Relaxed crystal structures

Pt7ZnGa4 (P4mm), relaxed in r2SCAN:
{"group": "P4mm", "cell": {"a": 3.986, "c": 11.124}, "sites": [["Ga", "1a", 0, 0, 0], ["Ga", "1b", 0.5, 0.5, 0.0025], ["Pt", "2c", 0.5, 0, 0.154], ["Ga", "1a", 0, 0, 0.3389], ["Pt", "1b", 0.5, 0.5, 0.3345], ["Pt", "2c", 0.5, 0, 0.5143], ["Ga", "1a", 0, 0, 0.6683], ["Zn", "1b", 0.5, 0.5, 0.6692], ["Pt", "2c", 0.5, 0, 0.8379]]}

Ir3PtZnGa3 (P4mm), relaxed in r2SCAN:
{"group": "P4mm", "cell": {"a": 3.056, "c": 11.926}, "sites": [["Ir", "1a", 0, 0, 0], ["Ga", "1b", 0.5, 0.5, 0.1183], ["Ir", "1a", 0, 0, 0.2485], ["Ga", "1b", 0.5, 0.5, 0.3717], ["Ir", "1a", 0, 0, 0.4985], ["Ga", "1b", 0.5, 0.5, 0.6239], ["Pt", "1a", 0, 0, 0.7455], ["Zn", "1b", 0.5, 0.5, 0.8743]]}

Ir6BeZnGa4 (P4mm), relaxed in r2SCAN:
{"group": "P4mm", "cell": {"a": 2.978, "c": 17.962}, "sites": [["Zn", "1b", 0.5, 0.5, 0], ["Ir", "1a", 0, 0, 0.0864], ["Ga", "1b", 0.5, 0.5, 0.169], ["Ir", "1a", 0, 0, 0.2537], ["Be", "1b", 0.5, 0.5, 0.3271], ["Ir", "1a", 0, 0, 0.4047], ["Ga", "1b", 0.5, 0.5, 0.4857], ["Ir", "1a", 0, 0, 0.5739], ["Ga", "1b", 0.5, 0.5, 0.6588], ["Ir", "1a", 0, 0, 0.7433], ["Ga", "1b", 0.5, 0.5, 0.8321], ["Ir", "1a", 0, 0, 0.9122]]}

Ir6BeZnGa4 (P4mm), relaxed in PBEsol:
{"group": "P4mm", "cell": {"a": 2.97, "c": 17.917}, "sites": [["Zn", "1b", 0.5, 0.5, 0], ["Ir", "1a", 0, 0, 0.0861], ["Ga", "1b", 0.5, 0.5, 0.169], ["Ir", "1a", 0, 0, 0.2536], ["Be", "1b", 0.5, 0.5, 0.3271], ["Ir", "1a", 0, 0, 0.4043], ["Ga", "1b", 0.5, 0.5, 0.4857], ["Ir", "1a", 0, 0, 0.5736], ["Ga", "1b", 0.5, 0.5, 0.6587], ["Ir", "1a", 0, 0, 0.7435], ["Ga", "1b", 0.5, 0.5, 0.8321], ["Ir", "1a", 0, 0, 0.9126]]}

Ir5Au2Ga5 (P4mm), relaxed in r2SCAN:
{"group": "P4mm", "cell": {"a": 2.99, "c": 19.543}, "sites": [["Ir", "1a", 0, 0, 0], ["Ga", "1b", 0.5, 0.5, 0.0698], ["Ir", "1a", 0, 0, 0.1535], ["Ga", "1b", 0.5, 0.5, 0.2287], ["Ir", "1a", 0, 0, 0.3081], ["Ga", "1b", 0.5, 0.5, 0.3866], ["Ir", "1a", 0, 0, 0.4644], ["Ga", "1b", 0.5, 0.5, 0.5451], ["Ir", "1a", 0, 0, 0.6246], ["Ga", "1b", 0.5, 0.5, 0.7059], ["Au", "1a", 0, 0, 0.7971], ["Au", "1b", 0.5, 0.5, 0.8998]]}

Ir3BeGa2 (P4mm), relaxed in r2SCAN:
{"group": "P4mm", "cell": {"a": 2.945, "c": 26.629}, "sites": [["Be", "1b", 0.5, 0.5, 0], ["Ir", "1a", 0, 0, 0.0499], ["Ga", "1b", 0.5, 0.5, 0.1075], ["Ir", "1a", 0, 0, 0.1648], ["Be", "1b", 0.5, 0.5, 0.2152], ["Ir", "1a", 0, 0, 0.2672], ["Ga", "1b", 0.5, 0.5, 0.3231], ["Ir", "1a", 0, 0, 0.3826], ["Ga", "1b", 0.5, 0.5, 0.4415], ["Ir", "1a", 0, 0, 0.4979], ["Be", "1b", 0.5, 0.5, 0.5487], ["Ir", "1a", 0, 0, 0.6004], ["Ga", "1b", 0.5, 0.5, 0.6563], ["Ir", "1a", 0, 0, 0.716], ["Ga", "1b", 0.5, 0.5, 0.7741], ["Ir", "1a", 0, 0, 0.8318], ["Ga", "1b", 0.5, 0.5, 0.8919], ["Ir", "1a", 0, 0, 0.9475]]}

Ir6BeGa4Si (P4mm), relaxed in r2SCAN:
{"group": "P4mm", "cell": {"a": 2.921, "c": 18.658}, "sites": [["Si", "1b", 0.5, 0.5, 0], ["Ir", "1a", 0, 0, 0.0809], ["Ga", "1b", 0.5, 0.5, 0.1713], ["Ir", "1a", 0, 0, 0.25], ["Be", "1b", 0.5, 0.5, 0.3253], ["Ir", "1a", 0, 0, 0.3968], ["Ga", "1b", 0.5, 0.5, 0.479], ["Ir", "1a", 0, 0, 0.5635], ["Ga", "1b", 0.5, 0.5, 0.6503], ["Ir", "1a", 0, 0, 0.7358], ["Ga", "1b", 0.5, 0.5, 0.8243], ["Ir", "1a", 0, 0, 0.9258]]}

Ir8ZnGa5As (P4mm), relaxed in r2SCAN:
{"group": "P4mm", "cell": {"a": 4.218, "c": 11.979}, "sites": [["As", "1a", 0, 0, 0], ["Ir", "2c", 0.5, 0, 0.1137], ["Zn", "1a", 0, 0, 0.245], ["Ga", "1b", 0.5, 0.5, 0.2326], ["Ir", "2c", 0.5, 0, 0.3706], ["Ga", "1a", 0, 0, 0.4929], ["Ga", "1b", 0.5, 0.5, 0.4948], ["Ir", "2c", 0.5, 0, 0.6228], ["Ga", "1a", 0, 0, 0.7478], ["Ga", "1b", 0.5, 0.5, 0.7592], ["Ir", "2c", 0.5, 0, 0.8758]]}

Ir6ZnGa4Al (P4mm), relaxed in r2SCAN:
{"group": "P4mm", "cell": {"a": 3.015, "c": 18.085}, "sites": [["Zn", "1b", 0.5, 0.5, 0], ["Ir", "1a", 0, 0, 0.0856], ["Ga", "1b", 0.5, 0.5, 0.1636], ["Ir", "1a", 0, 0, 0.2509], ["Al", "1b", 0.5, 0.5, 0.3313], ["Ir", "1a", 0, 0, 0.4148], ["Ga", "1b", 0.5, 0.5, 0.4984], ["Ir", "1a", 0, 0, 0.5817], ["Ga", "1b", 0.5, 0.5, 0.6671], ["Ir", "1a", 0, 0, 0.7488], ["Ga", "1b", 0.5, 0.5, 0.8364], ["Ir", "1a", 0, 0, 0.9146]]}

Ir6BeZnGa4 (P4mm), relaxed in r2SCAN:
{"group": "P4mm", "cell": {"a": 4.216, "c": 8.964}, "sites": [["Ga", "1a", 0, 0, 0], ["Ga", "1b", 0.5, 0.5, -0.0068], ["Ir", "2c", 0.5, 0, 0.1654], ["Be", "1a", 0, 0, 0.3297], ["Ga", "1b", 0.5, 0.5, 0.3296], ["Ir", "2c", 0.5, 0, 0.4862], ["Ga", "1a", 0, 0, 0.6529], ["Zn", "1b", 0.5, 0.5, 0.6574], ["Ir", "2c", 0.5, 0, 0.8289]]}

Ir6CuBeGa4 (P4mm), relaxed in r2SCAN:
{"group": "P4mm", "cell": {"a": 4.205, "c": 8.944}, "sites": [["Ga", "1a", 0, 0, 0], ["Ga", "1b", 0.5, 0.5, -0.0087], ["Ir", "2c", 0.5, 0, 0.1663], ["Be", "1a", 0, 0, 0.3309], ["Ga", "1b", 0.5, 0.5, 0.3324], ["Ir", "2c", 0.5, 0, 0.4872], ["Ga", "1a", 0, 0, 0.6539], ["Cu", "1b", 0.5, 0.5, 0.6581], ["Ir", "2c", 0.5, 0, 0.829]]}

Ir10Be3Ga7 (P4mm), relaxed in r2SCAN:
{"group": "P4mm", "cell": {"a": 4.185, "c": 14.808}, "sites": [["Be", "1a", 0, 0, 0], ["Ga", "1b", 0.5, 0.5, 0.0018], ["Ir", "2c", 0.5, 0, 0.097], ["Ga", "1a", 0, 0, 0.1925], ["Be", "1b", 0.5, 0.5, 0.1935], ["Ir", "2c", 0.5, 0, 0.2928], ["Ga", "1a", 0, 0, 0.3979], ["Ga", "1b", 0.5, 0.5, 0.3926], ["Ir", "2c", 0.5, 0, 0.4989], ["Be", "1a", 0, 0, 0.5976], ["Ga", "1b", 0.5, 0.5, 0.5967], ["Ir", "2c", 0.5, 0, 0.6951], ["Ga", "1a", 0, 0, 0.7987], ["Ga", "1b", 0.5, 0.5, 0.7988], ["Ir", "2c", 0.5, 0, 0.9012]]}

Ir8Pt2Be3Ga7 (P4mm), relaxed in r2SCAN:
{"group": "P4mm", "cell": {"a": 4.214, "c": 14.779}, "sites": [["Be", "1a", 0, 0, 0], ["Ga", "1b", 0.5, 0.5, 0.011], ["Pt", "2c", 0.5, 0, 0.1082], ["Ga", "1a", 0, 0, 0.2056], ["Be", "1b", 0.5, 0.5, 0.2154], ["Ir", "2c", 0.5, 0, 0.3036], ["Ga", "1a", 0, 0, 0.4107], ["Ga", "1b", 0.5, 0.5, 0.4057], ["Ir", "2c", 0.5, 0, 0.5098], ["Be", "1a", 0, 0, 0.6086], ["Ga", "1b", 0.5, 0.5, 0.6078], ["Ir", "2c", 0.5, 0, 0.7064], ["Ga", "1a", 0, 0, 0.8074], ["Ga", "1b", 0.5, 0.5, 0.8085], ["Ir", "2c", 0.5, 0, 0.9126]]}

Ir7PtBe2Ga6 (P4mm), relaxed in r2SCAN:
{"group": "P4mm", "cell": {"a": 4.196, "c": 11.979}, "sites": [["Be", "2c", 0.5, 0, 0], ["Pt", "1a", 0, 0, 0.1171], ["Ir", "1b", 0.5, 0.5, 0.1241], ["Ga", "2c", 0.5, 0, 0.2477], ["Ir", "1a", 0, 0, 0.3782], ["Ir", "1b", 0.5, 0.5, 0.3776], ["Ga", "2c", 0.5, 0, 0.5075], ["Ir", "1a", 0, 0, 0.6361], ["Ir", "1b", 0.5, 0.5, 0.6351], ["Ga", "2c", 0.5, 0, 0.767], ["Ir", "1a", 0, 0, 0.89], ["Ir", "1b", 0.5, 0.5, 0.8936]]}

Ir6BeGa4Al (P4mm), relaxed in r2SCAN:
{"group": "P4mm", "cell": {"a": 4.22, "c": 8.946}, "sites": [["Ga", "1a", 0, 0, 0], ["Ga", "1b", 0.5, 0.5, -0.0047], ["Ir", "2c", 0.5, 0, 0.165], ["Be", "1a", 0, 0, 0.3273], ["Ga", "1b", 0.5, 0.5, 0.3273], ["Ir", "2c", 0.5, 0, 0.4888], ["Ga", "1a", 0, 0, 0.6525], ["Al", "1b", 0.5, 0.5, 0.6564], ["Ir", "2c", 0.5, 0, 0.8253]]}

Ir6BeGa4Al (P4mm), relaxed in LDA:
{"group": "P4mm", "cell": {"a": 4.181, "c": 8.87}, "sites": [["Ga", "1a", 0, 0, 0], ["Ga", "1b", 0.5, 0.5, -0.0046], ["Ir", "2c", 0.5, 0, 0.1654], ["Be", "1a", 0, 0, 0.3272], ["Ga", "1b", 0.5, 0.5, 0.3272], ["Ir", "2c", 0.5, 0, 0.4884], ["Ga", "1a", 0, 0, 0.6525], ["Al", "1b", 0.5, 0.5, 0.6565], ["Ir", "2c", 0.5, 0, 0.8254]]}

Ir6BeGa4Al (C2/m), relaxed in r2SCAN:
{"group": "C2/m", "cell": {"a": 8.445, "b": 5.966, "c": 6.668, "beta": 108.44}, "sites": [["Be", "2a", 0, 0, 0], ["Al", "2b", 0, 0.5, 0], ["Ga", "4i", 0.3325, 0, 0.3319], ["Ga", "4i", 0.8328, 0, 0.3286], ["Ir", "4e", 0.25, 0.25, 0], ["Ir", "8j", 0.0821, 0.2471, 0.3283]]}

Ir6BeGa4Al (P21), relaxed in r2SCAN:
{"group": "P2_1", "cell": {"a": 4.803, "b": 14.38, "c": 4.81, "beta": 90.48}, "sites": [["Ir", "2a", 0.1447, 0.0477, 0.9062], ["Ir", "2a", 0.1272, 0.3787, 0.8731], ["Ir", "2a", 0.1394, 0.716, 0.8697], ["Ir", "2a", 0.6526, 0.1257, 0.6199], ["Ir", "2a", 0.6318, 0.4524, 0.6063], ["Ir", "2a", 0.6295, 0.7876, 0.5991], ["Be", "2a", 0.8393, 0.2807, 0.595], ["Ga", "2a", 0.8362, 0.6159, 0.5795], ["Ga", "2a", 0.8513, 0.9473, 0.605], ["Ga", "2a", 0.3416, 0.2207, 0.9131], ["Al", "2a", 0.3375, 0.5544, 0.8955], ["Ga", "2a", 0.3477, 0.8842, 0.9134]]}
